Relaxed point defects in Pb2SeI2 (R-3m)

Each is one defect in a periodic cell, named by the atoms that it adds and removes. Nearby atoms may have rearranged, and its site needn't be the most stable one. Unless it was free, the lattice is the bulk crystal's, which may come from another functional.

One interstitial H atom (HI20Pb20Se10, charge +1), loosely relaxed in r2SCAN+rVV10:
51
Lattice="11.1116 -3.8492 0 -4.4446 2.5661 -10.6631 0 15.3966 0" pbc="T T T"
Se 4.432 2.604 -10.66
Se -2.205 6.454 -10.657
H 6.728 -1.276 -9.179
Pb 2.271 1.29 -8.919
Pb 6.666 1.532 -8.873
Pb -0.011 5.119 -8.907
Pb 4.412 5.184 -8.925
Pb 2.198 8.929 -8.921
Pb -2.21 9.03 -8.932
Pb 6.651 8.974 -8.916
Pb 4.248 12.712 -8.908
Pb -0.022 12.792 -8.941
Pb -1.996 16.54 -8.878
I 4.466 -0.03 -7.024
I -2.252 3.818 -7.034
I 2.209 3.838 -6.972
I -0.029 7.687 -6.975
I 4.427 7.712 -6.97
I -2.233 11.57 -6.959
I 6.665 11.571 -7.041
I 6.652 3.913 -6.933
I 2.176 11.514 -6.943
I 0.046 15.36 -6.932
I 6.649 -1.265 -3.727
I 4.464 2.583 -3.709
I 8.899 2.55 -3.708
I 2.238 6.405 -3.697
I 6.686 6.42 -3.692
I -0.002 10.233 -3.706
I 4.457 10.273 -3.701
I 0.001 2.548 -3.636
I 8.918 10.288 -3.636
I 2.204 14.141 -3.631
Pb 8.733 -2.472 -1.769
Pb 0.014 5.145 -1.753
Pb 6.672 8.989 -1.765
Pb -0.011 12.65 -1.766
Pb 4.414 12.819 -1.756
Pb 6.683 1.312 -1.734
Pb 2.36 1.37 -1.744
Pb 8.873 5.09 -1.734
Pb 4.457 5.169 -1.746
Pb 2.242 8.939 -1.746
Se 4.483 -0.005 -0.003
Se 6.656 3.848 0
Se 11.11 3.851 -0.001
Se 4.449 7.697 -0.003
Se 8.862 7.658 -0.005
Se 2.236 11.508 -0.008
Se 6.628 11.548 -0.003
Se 11.102 11.546 -0.012

One interstitial H atom (HI20Pb20Se10, charge -1), loosely relaxed in r2SCAN+rVV10:
51
Lattice="11.1116 -3.8492 0 -4.4446 2.5661 -10.6631 0 15.3966 0" pbc="T T T"
Se -0.04 2.53 -10.657
Se 4.429 2.639 -10.66
Se 0.106 10.226 -10.655
H 4.471 7.687 -9.737
Pb 2.229 1.338 -8.952
Pb 4.461 5.452 -8.985
Pb 2.473 8.835 -8.981
Pb 6.411 8.821 -8.999
Pb -0.014 12.79 -8.96
Pb 6.637 1.345 -8.948
Pb -0.053 5.08 -8.918
Pb -2.108 8.944 -8.925
Pb 4.433 12.906 -8.925
Pb -2.272 16.624 -8.941
I 4.421 0.08 -6.967
I -2.314 3.81 -6.973
I 2.252 3.891 -7.032
I 6.657 3.913 -7.031
I 0.111 7.653 -6.989
I -2.264 11.541 -7.031
I 2.213 11.496 -7.041
I 6.613 11.474 -7.037
I -0.009 15.375 -7.02
I 4.5 7.718 -6.685
I 6.656 -1.342 -3.699
I 0.008 2.522 -3.724
I 4.439 2.575 -3.718
I 2.186 6.395 -3.702
I 4.421 10.322 -3.708
I 8.912 10.308 -3.703
I 2.263 14.134 -3.719
I 8.87 2.63 -3.601
I 6.771 6.376 -3.57
I -0.019 10.226 -3.589
Pb 6.635 1.24 -1.753
Pb 0.01 5.098 -1.76
Pb 4.417 5.13 -1.758
Pb 6.664 9.032 -1.756
Pb 0.025 12.86 -1.755
Pb 8.883 -2.525 -1.713
Pb 2.226 1.28 -1.734
Pb 2.289 8.956 -1.72
Pb 4.4 12.804 -1.706
Pb 8.904 5.127 -1.419
Se 6.463 3.731 -0.073
Se 0.223 7.541 -0.051
Se 8.885 7.945 -0.067
Se 0.002 0.033 -0.002
Se 2.22 3.826 -0.011
Se 2.174 11.502 -0.001
Se 6.652 11.585 -0.004

One interstitial H atom (HI20Pb20Se10, atomic moments summing to 0.6 μB), relaxed in r2SCAN+rVV10:
51
Lattice="11.1116 -3.8492 0 -4.4446 2.5661 -10.6631 0 15.3966 0" pbc="T T T"
Se -0.021 2.548 -10.661
Se 4.439 2.597 -10.656
Se 0.048 10.249 -10.651
Se -2.244 14.096 -10.66
H 4.442 7.656 -9.958
Pb 2.215 1.299 -8.938
Pb 6.658 1.299 -8.94
Pb -0.026 5.104 -8.923
Pb 4.452 5.184 -8.926
Pb 6.621 8.947 -8.933
Pb -2.179 8.959 -8.92
Pb 2.27 8.956 -8.92
Pb -0.005 12.824 -8.938
Pb 4.437 12.867 -8.925
Pb -2.246 16.662 -8.938
I 4.425 0.028 -6.983
I -2.256 3.826 -6.981
I 2.22 3.859 -6.996
I 6.67 3.861 -6.991
I 0.021 7.671 -6.976
I -2.237 11.539 -6.992
I 2.209 11.536 -6.993
I 6.635 11.522 -6.999
I -0.015 15.391 -6.996
I 4.45 7.695 -6.882
I 6.656 -1.29 -3.681
I 0.004 2.563 -3.692
I 4.452 2.577 -3.694
I 8.893 2.572 -3.66
I 2.226 6.412 -3.678
I 0.031 10.255 -3.652
I 4.453 10.278 -3.692
I 8.904 10.291 -3.685
I 2.232 14.124 -3.69
I 6.702 6.417 -3.647
Pb 8.886 -2.553 -1.724
Pb 2.227 1.284 -1.735
Pb 6.658 1.264 -1.737
Pb 0.005 5.109 -1.738
Pb 4.437 5.136 -1.735
Pb 8.904 5.13 -1.669
Pb 2.26 8.975 -1.721
Pb 6.666 9.003 -1.733
Pb 0.014 12.844 -1.739
Pb 4.429 12.826 -1.722
Se 11.106 -3.834 -0.003
Se 2.223 3.839 -0.001
Se 6.605 3.81 -0.004
Se 0.082 7.65 -0.007
Se 8.889 7.771 -0.007
Se 6.656 11.568 -0.001
